Relaxed surfaces of BiZnSrVO6 (Pnma)

Miller indices refer to the conventional cell with roughly a = 12.2 Å, b = 5.6 Å, c = 8.8 Å. A slab's termination, or an adsorbate's site, needn't be the most stable one. Unless it was free, the lattice is the bulk crystal's, which may come from another functional.

A (100) slab (4 Bi, 24 O, 4 Sr, 4 V and 4 Zn atoms), relaxed in r2SCAN:
40
Lattice="5.5438 0 0 0 8.8931 0 0 0 29.124" pbc="T T F"
O 4.158 4.186 7.684
V 4.158 4.472 9.257
O 4.158 6.15 9.672
O 0.005 3.774 10.106
O 2.767 3.774 10.106
Zn 1.386 2.408 10.271
Bi 4.158 8.498 10.446
Sr 1.386 5.731 10.853
O 0.09 1.203 11.174
O 2.681 1.203 11.174
O 2.811 7.543 11.844
O 5.504 7.543 11.844
Sr 4.158 2.94 12.201
Bi 1.386 0.182 12.592
O 0.012 4.944 12.985
O 2.76 4.944 12.985
Zn 4.158 6.494 13.009
O 4.158 0.994 13.763
V 1.386 4.546 13.963
O 1.386 2.851 14.291
O 4.158 7.298 14.833
V 4.158 0.1 15.161
O 1.386 5.441 15.361
O 2.784 0.497 16.14
O 5.532 0.497 16.14
Zn 1.386 2.048 16.115
Bi 4.158 4.628 16.532
Sr 1.386 7.387 16.923
O 0.039 3.096 17.28
O 2.733 3.096 17.28
O 2.862 5.649 17.95
O 5.453 5.649 17.95
Sr 4.158 1.284 18.271
Bi 1.386 4.052 18.678
Zn 4.158 6.855 18.853
O 2.777 8.221 19.018
O 5.539 8.221 19.018
O 1.386 1.703 19.452
V 1.386 0.026 19.867
O 1.386 8.632 21.44

A (101) slab (8 Bi, 48 O, 8 Sr, 8 V and 8 Zn atoms), relaxed in r2SCAN:
80
Lattice="5.5438 0 0 0 15.0634 0 0 0 29.0204" pbc="T T F"
O 1.394 4.874 7.595
O 0.766 14.44 7.599
Sr 1.343 9.319 8.215
O 0.935 11.708 8.382
Zn 1.576 3.327 8.551
O 0.005 7.174 8.579
O 2.693 7.177 8.669
V 1.408 13.339 8.678
V 1.346 6.137 8.802
O 3.102 13.45 8.809
Sr 4.497 0.317 9.003
O 2.886 2.386 9.558
O 0.206 2.452 9.593
Zn 4.143 7.918 9.911
O 2.861 9.543 10.048
O 5.503 9.439 10.14
Bi 4.222 11.303 10.142
O 0.698 13.922 10.202
O 1.296 5.381 10.323
Bi 4.302 3.915 10.473
Bi 1.531 1.901 11.312
O 4.1 0.644 11.447
O 4.113 6.885 11.654
O 2.643 11.617 11.723
Bi 1.416 9.797 11.751
O 0.028 11.471 11.887
Zn 1.25 13.093 11.871
O 0.013 3.349 12.132
O 2.897 3.418 12.098
Sr 1.435 5.332 12.845
V 4.055 15.001 12.957
O 4.086 9.271 13.136
O 2.603 14.079 13.126
V 4.157 7.616 13.222
O 5.359 13.909 13.209
Zn 4.203 3.08 13.679
Sr 4.018 11.68 13.77
O 2.81 7.029 14.147
O 0.03 7.106 14.083
O 4.144 1.163 14.175
O 0.038 4.139 14.816
O 1.372 10.005 14.788
O 2.802 4.062 14.88
Sr 1.246 14.551 15.192
Zn 1.431 8.088 15.284
V 1.385 3.551 15.741
O 1.314 1.897 15.826
O 5.375 12.152 15.837
O 2.587 12.323 15.754
V 1.283 11.23 16.006
Sr 4.207 5.836 16.118
O 2.785 7.818 16.831
O 0.125 7.75 16.865
Zn 4.022 13.139 17.092
O 2.8 14.76 17.076
Bi 4.188 1.371 17.212
O 5.415 14.614 17.24
O 1.341 4.283 17.309
O 1.328 10.524 17.516
Bi 4.303 9.267 17.651
Bi 1.531 7.253 18.489
O 4.068 5.787 18.64
O 2.731 1.729 18.822
O 3.47 12.31 18.761
Bi 1.451 14.928 18.821
O 0.089 1.624 18.914
Zn 1.371 3.25 19.051
O 2.978 8.716 19.37
O 0.114 8.782 19.405
Sr 1.725 10.851 19.96
V 4.118 5.03 20.161
O 0.33 12.781 20.154
O 5.465 3.991 20.294
V 4.18 12.892 20.285
O 2.777 3.994 20.384
Zn 4.348 7.84 20.412
O 3.706 14.523 20.581
Sr 4.115 1.849 20.748
O 4.166 6.294 21.368
O 3.538 11.792 21.363

A (111) slab (12 Bi, 72 O, 12 Sr, 12 V and 12 Zn atoms), relaxed in r2SCAN with the first 48 atoms held:
120
Lattice="10.4796 0 0 2.9327 13.0365 0 0 0 29.4741" pbc="T T F"
Zn 8.771 7.338 12.028
O 4.946 9.345 12.088
O 5.107 0.816 12.3
Sr 6.561 3.098 12.412
Sr 2.667 1.45 12.674
O 4.121 3.732 12.786
O 7.215 8.239 12.999
Bi 5.14 7.443 13.143
Zn 3.39 10.246 13.059
Bi 9.329 0.831 13.385
O 10.914 2.333 13.364
O 11.806 10.03 13.355
O 8.227 4.155 13.935
O 9.361 6.701 13.935
O 9.29 11.189 13.865
O 7.253 1.323 14.028
Zn 5.697 0.003 14.14
Sr 11.801 7.422 14.085
O 4.05 11.799 14.101
O 3.554 8.539 14.17
V 3.733 4.132 14.424
O 2.987 5.615 14.5
O 6.567 12.999 14.504
V 10.735 10.583 14.597
V 8.973 5.303 14.878
O 2.662 2.887 14.97
O 6.241 10.271 14.974
V 5.496 11.755 15.05
Zn 11.078 2.847 15.334
O 5.675 7.347 15.304
O 9.522 1.527 15.446
O 5.178 4.087 15.373
Sr 7.907 8.464 15.389
O 10.347 9.185 15.539
O 11.481 11.732 15.539
O 10.418 4.697 15.609
O 5.861 0.517 16.11
Bi 7.447 2.019 16.089
O 7.902 5.857 16.119
Bi 4.089 8.444 16.331
Zn 5.838 5.641 16.416
O 2.013 7.647 16.475
O 5.107 12.155 16.688
Sr 3.628 1.4 16.8
Sr 13.147 12.788 17.062
O 1.189 2.034 17.174
O 4.283 6.542 17.387
Zn 10.937 8.548 17.446
O 7.662 10.807 7.817
Sr 5.515 3.181 8.511
O 7.125 4.952 8.505
Bi 7.822 9.011 8.799
Zn 6.345 11.727 8.84
O 3.294 3.741 8.937
O 4.353 11.652 8.851
Bi 1.718 2.375 9.184
O 12.303 12.844 9.5
O 10.122 2.901 9.648
O 6.049 7.272 9.592
O 12.16 8.415 9.578
O 4.11 0.362 9.7
O 11.186 5.727 9.725
Sr 4.119 8.9 9.824
V 6.71 5.725 9.927
O 6.332 10.008 9.936
Zn 8.706 1.539 9.968
O 6.647 1.613 10.023
V 3.311 12.22 10.094
V 11.884 6.984 10.501
O 5.506 4.612 10.554
V 5.549 0.376 10.667
O 9.231 11.949 10.695
Zn 3.456 4.591 10.803
O 1.195 0.391 10.946
O 8.651 9.088 10.865
Sr 10.929 10.126 10.992
O 1.923 3.208 11.098
O 8.004 5.789 11.078
O 2.976 6.488 11.146
O 2.896 10.872 11.113
Bi 10.309 3.786 11.634
O 8.753 2.231 11.791
O 10.826 7.539 11.787
Bi 7.035 10.133 11.993
Bi 2.194 5.753 17.481
O 8.022 0.619 17.683
O 8.882 8.348 17.687
Bi 9.399 12.101 17.84
O 6.252 9.398 18.328
O 6.332 5.014 18.362
O 11.704 10.097 18.397
O 7.306 12.679 18.376
O 5.101 2.459 18.528
Sr 8.779 5.76 18.482
O 11.057 6.798 18.609
Zn 5.772 11.295 18.671
V 0.747 2.474 18.807
O 10.477 3.938 18.779
O 3.723 11.274 18.92
V 7.824 8.902 18.973
V 5.917 3.666 19.38
O 10.128 1.237 19.452
Zn 8.069 1.311 19.506
O 2.896 5.879 19.538
V 2.518 10.162 19.547
Sr 5.11 6.987 19.65
O 8.522 10.16 19.75
O 2.186 2.488 19.774
O 9.586 12.986 19.826
O 7.547 7.472 19.896
O 3.179 8.614 19.882
O 7.405 3.043 19.974
Bi 4.577 0.475 20.29
O 5.935 12.145 20.537
Zn 2.884 4.159 20.634
O 4.876 4.235 20.624
Bi 11.886 6.875 20.675
O 12.583 10.935 20.969
Sr 3.713 12.705 20.963
O 1.566 5.079 21.657

A (210) slab (12 Bi, 72 O, 12 Sr, 12 V and 12 Zn atoms), relaxed in r2SCAN:
120
Lattice="8.8931 0 0 0 16.4545 0 0 0 27.6591" pbc="T T F"
O 5.677 4.613 7.981
O 7.662 12.84 7.981
Sr 7.615 3.135 8.348
O 3.628 6.979 8.256
Sr 5.725 11.362 8.348
O 0.819 15.206 8.256
Zn 6.563 6.201 8.41
Zn 6.777 14.429 8.41
O 8.394 5.535 8.632
O 4.946 13.762 8.632
O 0.419 1.489 8.773
O 4.028 9.716 8.773
O 6.145 7.873 9.108
O 7.195 16.1 9.108
V 4.365 8.093 9.179
V 0.082 16.321 9.179
O 3.342 2.509 9.349
O 1.104 10.736 9.349
Bi 4.37 4.278 9.626
Bi 0.077 12.505 9.626
Bi 4.725 0.891 10.079
O 5.901 2.794 10.071
Bi 8.615 9.118 10.079
O 7.439 11.021 10.071
V 8.837 5.379 10.319
V 4.503 13.606 10.319
O 1.614 5.547 10.635
O 2.832 13.774 10.635
O 8.4 3.748 10.677
O 4.94 11.975 10.677
O 3.868 7.922 10.852
O 0.578 16.15 10.852
Sr 1.494 2.235 11.037
Sr 2.953 10.463 11.037
O 7.898 6.418 11.227
O 5.441 14.646 11.227
O 3.179 0.487 11.58
O 1.268 8.715 11.58
Zn 6.852 2.8 11.848
Zn 2.351 6.957 11.786
Zn 6.488 11.027 11.848
Zn 2.096 15.184 11.786
O 5.77 1.047 11.998
O 7.57 9.274 11.998
O 3.456 3.36 12.265
Sr 5.879 7.488 12.321
O 0.991 11.587 12.265
Sr 7.46 15.716 12.321
O 8.425 1.898 12.741
O 4.914 10.125 12.741
O 6.029 4.233 12.942
O 3.886 6.022 12.932
O 7.31 12.46 12.942
O 0.561 14.249 12.932
V 4.332 4.387 13.246
V 0.114 12.615 13.246
Bi 4.216 0.599 13.518
O 1.297 6.934 13.531
Bi 0.23 8.826 13.518
O 3.149 15.161 13.531
Bi 8.663 5.405 14.141
O 7.596 7.298 14.129
Bi 4.677 13.633 14.141
O 5.744 15.525 14.129
V 8.779 1.617 14.413
V 4.561 9.844 14.413
O 1.583 1.771 14.717
O 5.008 8.209 14.727
O 2.864 9.999 14.717
O 8.332 16.437 14.727
O 3.979 4.106 14.918
O 0.468 12.333 14.918
Sr 3.014 6.743 15.338
Sr 1.433 14.97 15.338
O 7.902 2.644 15.394
O 5.437 10.871 15.394
O 1.323 4.957 15.661
O 3.123 13.184 15.661
Zn 2.405 3.204 15.811
Zn 2.041 11.431 15.811
Zn 6.543 7.274 15.873
Zn 6.797 15.502 15.873
O 7.625 5.516 16.079
O 5.715 13.744 16.079
O 0.995 7.813 16.432
O 3.452 16.04 16.432
Sr 5.94 3.769 16.622
Sr 7.4 11.996 16.622
O 5.025 6.309 16.807
O 8.315 14.536 16.807
O 6.061 0.457 17.024
O 3.953 2.256 16.982
O 7.279 8.684 17.024
O 0.494 10.483 16.982
V 4.39 0.625 17.34
V 0.057 8.852 17.34
O 1.455 3.21 17.588
Bi 0.278 5.113 17.58
O 2.992 11.437 17.588
Bi 4.168 13.34 17.58
Bi 8.817 1.726 18.033
Bi 4.523 9.953 18.033
O 7.789 3.495 18.31
O 5.551 11.723 18.31
V 4.529 6.138 18.48
V 8.811 14.365 18.48
O 2.748 6.358 18.551
O 1.698 14.585 18.551
O 4.865 4.515 18.887
O 8.474 12.743 18.887
O 3.947 0.469 19.027
O 0.499 8.697 19.027
Zn 2.33 8.03 19.249
Zn 2.117 16.257 19.249
Sr 3.168 2.869 19.311
Sr 1.278 11.097 19.311
O 5.265 7.252 19.403
O 8.074 15.48 19.403
O 1.231 1.391 19.678
O 3.216 9.618 19.678
